Relaxed crystal structures

CeNiAl (P-62m), relaxed in PBE:
{"group": "P-62m", "cell": {"a": 6.928, "c": 4.034}, "sites": [["Ce", "3g", 0.5768, 0, 0.5], ["Al", "3f", 0.2317, 0, 0], ["Ni", "2c", "1/3", "2/3", 0], ["Ni", "1b", 0, 0, 0.5]]}

ZrNiAl (P-62m), relaxed in PBE:
{"group": "P-62m", "cell": {"a": 6.914, "c": 3.496}, "sites": [["Zr", "3g", 0.5918, 0, 0.5], ["Al", "3f", 0.2499, 0, 0], ["Ni", "2c", "1/3", "2/3", 0], ["Ni", "1b", 0, 0, 0.5]]}

YNi3Al2 (P6/mmm), relaxed in PBE:
{"group": "P6/mmm", "cell": {"a": 8.958, "c": 3.911}, "sites": [["Y", "1a", 0, 0, 0], ["Y", "2d", "1/3", "2/3", 0.5], ["Ni", "6l", 0.1799, 0.3598, 0], ["Ni", "3f", 0.5, 0, 0], ["Al", "6k", 0.3166, 0, 0.5]]}

FeNi4Al3 (Im-3m), relaxed in PBE:
{"group": "Im-3m", "cell": {"a": 5.76}, "sites": [["Fe", "2a", 0, 0, 0], ["Al", "6b", 0, 0.5, 0.5], ["Ni", "8c", 0.25, 0.25, 0.25]]}

Ni4CuAl3 (Im-3m), relaxed in PBE:
{"group": "Im-3m", "cell": {"a": 5.753}, "sites": [["Cu", "2a", 0, 0, 0], ["Al", "6b", 0, 0.5, 0.5], ["Ni", "8c", 0.25, 0.25, 0.25]]}

Ni3CuAl2 (P-3m1), relaxed in PBE:
{"group": "P-3m1", "cell": {"a": 4.054, "c": 4.982}, "sites": [["Cu", "1a", 0, 0, 0], ["Ni", "1b", 0, 0, 0.5], ["Al", "2d", "1/3", "2/3", 0.3174], ["Ni", "2d", "1/3", "2/3", 0.8186]]}

NbNiAl (Cmcm), relaxed in PBE:
{"group": "Cmcm", "cell": {"a": 4.913, "b": 8.595, "c": 8.094}, "sites": [["Nb", "8f", 0, 0.3328, 0.0636], ["Al", "4a", 0, 0, 0], ["Al", "4c", 0, 0.8163, 0.25], ["Ni", "8g", 0.2527, 0.0786, 0.25]]}

VNi3Al2 (P-3m1), relaxed in PBE:
{"group": "P-3m1", "cell": {"a": 4.101, "c": 5.024}, "sites": [["V", "1a", 0, 0, 0], ["Ni", "1b", 0, 0, 0.5], ["Al", "2d", "1/3", "2/3", 0.3354], ["Ni", "2d", "1/3", "2/3", 0.8444]]}

Ni7Cu2Al5 (R-3m), relaxed in PBE:
{"group": "R-3m", "cell": {"a": 4.06, "c": 34.894}, "sites": [["Al", "3a", 0, 0, 0], ["Ni", "6c", 0, 0, 0.0701], ["Al", "6c", 0, 0, 0.1409], ["Ni", "6c", 0, 0, 0.2123], ["Al", "6c", 0, 0, 0.2837], ["Ni", "6c", 0, 0, 0.3563], ["Cu", "6c", 0, 0, 0.4285], ["Ni", "3b", 0, 0, 0.5]]}

Ni3ZnAl2 (P-3m1), relaxed in PBE:
{"group": "P-3m1", "cell": {"a": 4.088, "c": 5.018}, "sites": [["Zn", "1a", 0, 0, 0], ["Ni", "1b", 0, 0, 0.5], ["Al", "2d", "1/3", "2/3", 0.3278], ["Ni", "2d", "1/3", "2/3", 0.8245]]}

Ni10Cu3Al7 (R-3m), relaxed in PBE:
{"group": "R-3m", "cell": {"a": 4.059, "c": 49.834}, "sites": [["Cu", "3a", 0, 0, 0], ["Ni", "6c", 0, 0, 0.0499], ["Cu", "6c", 0, 0, 0.1], ["Ni", "6c", 0, 0, 0.1505], ["Al", "6c", 0, 0, 0.2014], ["Ni", "6c", 0, 0, 0.2514], ["Al", "6c", 0, 0, 0.3016], ["Ni", "6c", 0, 0, 0.3514], ["Al", "6c", 0, 0, 0.4014], ["Ni", "6c", 0, 0, 0.4509], ["Al", "3b", 0, 0, 0.5]]}

Ni4CuAl3 (R-3m), relaxed in PBE:
{"group": "R-3m", "cell": {"a": 4.063, "c": 19.96}, "sites": [["Cu", "3a", 0, 0, 0], ["Ni", "6c", 0, 0, 0.1265], ["Al", "6c", 0, 0, 0.2532], ["Ni", "6c", 0, 0, 0.3772], ["Al", "3b", 0, 0, 0.5]]}
